Relaxed structures from a DFT study of interstitial Cl in amorphous In-Ga-Zn oxide (In:Ga:Zn = 2:1:1)

They can include metastable forms and reference structures, such as a clean host or a free molecule. Learned potentials proposed many of the starting structures, and made any amorphous part.

A periodic cell (ClGa18In36O99Zn18, charge -1), relaxed in r2SCAN:
172
Lattice="13.1901 0 0 0 13.1901 0 0 0 13.1901" pbc="T T T"
O 1.947 1.359 0.097
O 6.457 4.113 0.141
O 12.958 12.938 0.056
In 7.052 2.106 0.183
O 11.004 1.836 0.28
O 4.345 6.526 0.251
O 1.267 10.343 0.321
O 2.82 4.281 0.437
O 10.001 11.477 0.473
In 5.683 11.597 0.548
Ga 9.331 4.922 0.557
In 9.775 9.515 0.708
Zn 4.692 4.519 0.824
O 11.139 4.987 0.762
O 4.718 2.318 1.013
Zn 7.096 7.343 0.998
O 11.802 8.837 1.093
O 4.208 10.135 1.104
Ga 1.94 2.907 1.179
O 8.686 3.249 1.222
O 0.127 3.285 1.204
O 1.947 7.086 1.487
Zn 12.393 1.562 1.6
In 3.821 8.14 1.6
In 0.547 11.843 1.675
Zn 9.828 1.844 1.911
O 8.232 5.85 1.85
O 8.464 8.541 1.971
O 4.449 12.861 1.996
O 7.088 1.121 2.089
O 7.112 11.351 2.096
Ga 5.247 1.27 2.408
O 5.795 7.918 2.494
O 9.734 0.098 2.739
In 7.42 4.06 2.725
In 12.004 4.556 2.65
O 5.453 4.681 2.833
Zn 6.879 9.569 2.823
Ga 7.973 12.814 2.825
O 13.118 0.359 2.894
O 2.447 2.47 2.877
Ga 12.036 9.108 2.949
O 12.275 10.922 2.923
O 11.204 2.683 3.044
O 1.991 11.298 3
In 9.086 7.033 3.437
Ga 3.569 12.088 3.409
In 1.641 6.688 3.526
O 3.066 8.301 3.555
O 10.768 5.872 3.735
O 0.508 4.905 3.808
O 13.156 7.97 3.811
In 11.397 12.635 3.92
Zn 1.301 1.352 3.974
O 5.15 2.002 4.044
In 3.775 3.626 3.995
In 5.277 6.53 3.992
O 10.486 8.613 3.997
O 4.68 10.829 4.204
O 8.297 3.032 4.267
O 3.385 5.632 4.322
O 7.514 13.003 4.637
O 2.691 0.021 4.696
O 7.38 9.825 4.686
Zn 10.24 2.751 4.756
O 7.377 6.647 4.771
Zn 1.268 11.643 4.785
Ga 3.689 9.371 4.869
Zn 9.311 9.746 5.069
In 11.826 7.087 5.212
O 10.29 11.346 5.243
In 6.779 2.018 5.324
O 10.671 0.918 5.446
In 6.189 11.495 5.547
O 0.564 2.041 5.585
O 4.788 7.951 5.556
O 12.886 12.26 5.64
O 2.314 10.266 5.707
In 0.331 4.107 5.833
O 3.143 2.999 5.921
O 11.42 3.756 5.959
O 5.911 3.935 6.064
In 6.898 8.46 6.242
In 9.127 12.919 6.19
O 5.226 0.097 6.322
O 0.247 6.179 6.275
Zn 12.396 1.012 6.437
Zn 7.302 5.335 6.433
In 3.274 0.927 6.548
O 10.299 6.524 6.556
O 12.068 8.721 6.797
In 11.856 10.804 6.761
O 8.831 9.138 6.943
O 7.819 1.351 7.012
O 8.683 4.169 7.048
O 5.495 10.015 6.98
Ga 4.367 3.767 7.085
Ga 10.419 4.781 7.091
O 7.616 11.791 7.193
O 6.488 6.842 7.504
In 4.235 7.251 7.471
Zn 0.486 7.576 7.551
In 2.114 10.526 7.691
Zn 10.196 7.964 7.782
O 2.325 8.275 7.792
O 10.402 11.947 7.856
O 3.931 5.274 8.02
O 2.409 12.765 7.975
In 6.358 0.105 8.058
O 4.483 2.186 8.078
O 12.285 0.819 8.388
Cl 0.954 3.638 8.37
O 0.127 10.904 8.396
In 8.237 2.74 8.55
In 8.757 10.56 8.585
O 11.104 4.551 8.793
Zn 0.554 12.9 8.868
O 9.975 1.802 9.102
In 5.302 10.113 9.057
Ga 10.344 0.015 9.236
Zn 7.07 7.318 9.339
O 4.6 8.185 9.295
O 10.549 9.347 9.29
In 11.988 2.707 9.428
O 9.028 7.061 9.459
O 3.084 10.453 9.517
O 0.347 7.902 9.551
O 7.247 9.389 9.603
O 5.424 12.143 9.569
O 6.687 1.453 9.657
Zn 12.498 9.674 9.705
O 7.995 4.274 9.832
O 8.702 12.31 9.784
Ga 4.961 2.224 9.86
Zn 4.194 5.316 9.947
In 2.53 8.331 10.044
In 3.28 12.471 10.145
In 9.825 5.201 10.342
Ga 10.006 8.15 10.629
O 5.071 3.799 10.701
O 5.883 6.442 10.666
O 1.241 12.822 10.665
O 3.761 1.214 10.761
O 11.032 0.198 10.975
O 3.088 6.487 10.975
O 11.197 6.801 11.037
Ga 13.002 6.78 10.986
In 7.22 12.933 11.103
O 10.705 3.407 11.24
O 13.1 2.269 11.255
In 6.845 4.787 11.437
Zn 7.36 9.417 11.614
O 12.206 10.073 11.61
O 0.407 5.227 11.747
Ga 10.19 1.691 11.831
Ga 4.83 7.468 11.883
O 3.533 8.934 11.855
Ga 0.714 0.799 11.965
O 8.419 1.332 12.001
O 9.184 8.883 12.035
O 6.859 11.158 12.118
O 8.727 5.543 12.17
O 0.806 7.827 12.159
In 11.404 11.879 12.314
O 3.65 12 12.293
In 12.324 3.783 12.583
O 5.955 0.407 12.704
O 6.328 8.239 12.714
In 3.912 0.92 12.822
In 2.1 6.081 12.853
Ga 3.022 10.38 12.886
Ga 13.121 9.17 12.979

A periodic cell (ClGa18In36O99Zn18, charge -1), relaxed in HSE06:
172
Lattice="13.1901 0 0 0 13.1901 0 0 0 13.1901" pbc="T T T"
O 12.992 12.916 0.047
O 1.965 1.382 0.079
O 6.441 4.083 0.086
In 7.053 2.102 0.182
O 10.995 1.788 0.297
O 4.346 6.542 0.252
O 1.275 10.343 0.34
O 2.825 4.293 0.432
O 10.022 11.442 0.471
Ga 9.318 4.909 0.552
In 5.683 11.6 0.558
In 9.791 9.49 0.691
Zn 4.701 4.517 0.818
O 11.126 4.965 0.755
O 4.714 2.303 1.015
Zn 7.086 7.351 0.997
O 11.804 8.844 1.104
O 4.22 10.12 1.081
Ga 1.947 2.919 1.171
O 0.131 3.295 1.192
O 8.662 3.25 1.232
O 1.969 7.081 1.486
Zn 12.386 1.6 1.638
In 3.823 8.143 1.606
In 0.546 11.847 1.688
Zn 9.813 1.833 1.91
O 8.234 5.843 1.852
O 8.474 8.535 1.957
O 4.466 12.855 2.02
O 7.099 1.107 2.076
O 7.107 11.351 2.096
Ga 5.266 1.266 2.402
O 5.788 7.918 2.497
In 11.984 4.579 2.642
In 7.433 4.069 2.745
O 9.735 0.085 2.756
O 5.476 4.679 2.832
Zn 6.902 9.565 2.823
Ga 7.975 12.806 2.828
O 13.111 0.361 2.9
O 2.439 2.499 2.876
O 12.286 10.922 2.932
O 11.186 2.711 3.03
Ga 12.031 9.111 2.958
O 1.995 11.334 3.005
In 9.083 7.039 3.426
Ga 3.573 12.105 3.43
In 1.638 6.692 3.507
O 3.058 8.307 3.553
O 10.763 5.899 3.724
O 0.47 4.945 3.803
O 13.15 7.968 3.813
In 11.4 12.626 3.926
Zn 1.309 1.369 3.986
O 5.177 2.01 4.032
In 3.788 3.617 3.994
In 5.277 6.53 3.983
O 10.477 8.617 3.994
O 4.669 10.841 4.231
O 8.286 3.029 4.273
O 3.393 5.625 4.277
O 7.52 12.987 4.638
O 2.698 0.035 4.715
O 7.385 9.819 4.688
Zn 10.241 2.741 4.754
O 7.373 6.65 4.755
Zn 1.278 11.648 4.798
Ga 3.681 9.373 4.867
Zn 9.318 9.749 5.087
In 11.822 7.093 5.211
In 6.778 2.028 5.337
O 10.3 11.348 5.261
O 10.67 0.909 5.442
In 6.2 11.491 5.547
O 0.521 2.092 5.555
O 4.774 7.946 5.552
O 12.885 12.257 5.644
O 2.32 10.269 5.724
In 0.279 4.133 5.822
O 3.171 2.967 5.906
O 11.388 3.777 5.953
O 5.907 3.925 6.075
In 6.892 8.46 6.232
In 9.13 12.919 6.18
O 5.255 0.088 6.341
O 0.22 6.185 6.286
Zn 12.4 1.022 6.434
Zn 7.286 5.334 6.438
In 3.318 0.912 6.562
O 10.319 6.527 6.569
O 12.061 8.745 6.796
In 11.86 10.822 6.778
O 8.817 9.134 6.95
O 7.825 1.35 7.007
O 5.525 10.012 6.971
Ga 4.356 3.762 7.082
O 8.669 4.179 7.069
Ga 10.403 4.787 7.104
O 7.637 11.789 7.182
O 6.483 6.855 7.49
In 4.231 7.253 7.46
Zn 0.481 7.588 7.556
In 2.107 10.533 7.699
Zn 10.197 7.974 7.779
O 2.325 8.278 7.795
O 10.399 11.943 7.876
O 3.927 5.283 7.997
O 2.424 12.762 7.968
In 6.395 0.08 8.066
O 4.465 2.189 8.076
O 12.307 0.836 8.382
Cl 0.92 3.661 8.358
O 0.131 10.906 8.401
In 8.252 2.73 8.547
In 8.752 10.552 8.581
O 11.075 4.516 8.802
Zn 0.572 12.916 8.867
In 5.306 10.111 9.035
O 9.975 1.783 9.104
Ga 10.307 -0.001 9.257
Zn 7.058 7.327 9.332
O 4.603 8.191 9.268
O 10.538 9.336 9.302
In 11.984 2.69 9.431
O 9.014 7.039 9.467
O 3.096 10.455 9.501
O 6.688 1.44 9.643
O 0.365 7.91 9.575
O 7.242 9.4 9.603
O 5.424 12.129 9.55
Zn 12.493 9.675 9.719
Ga 4.968 2.216 9.844
O 8.663 12.305 9.77
O 8.011 4.233 9.851
Zn 4.174 5.319 9.935
In 2.549 8.33 10.025
In 3.295 12.464 10.145
In 9.821 5.181 10.352
O 5.076 3.803 10.649
Ga 9.991 8.126 10.624
O 5.871 6.444 10.662
O 1.27 12.848 10.658
O 3.795 1.194 10.76
O 11 0.173 10.986
O 3.08 6.497 10.974
O 11.198 6.788 11.009
Ga 13.002 6.785 11.001
In 7.219 12.937 11.118
O 13.082 2.255 11.26
O 10.709 3.393 11.259
In 6.834 4.787 11.408
Zn 7.364 9.436 11.62
O 12.222 10.092 11.626
Ga 10.191 1.681 11.847
O 0.409 5.23 11.756
O 3.521 8.937 11.838
Ga 4.827 7.472 11.884
Ga 0.73 0.802 11.968
O 8.416 1.325 12.009
O 9.186 8.87 12.032
O 6.858 11.173 12.133
O 8.718 5.522 12.166
O 0.778 7.81 12.2
In 11.42 11.887 12.338
O 3.646 12.002 12.296
In 12.334 3.784 12.576
O 5.955 0.407 12.713
O 6.331 8.235 12.697
In 3.919 0.92 12.814
In 2.104 6.087 12.853
Ga 3.022 10.379 12.882
Ga 13.127 9.181 12.992
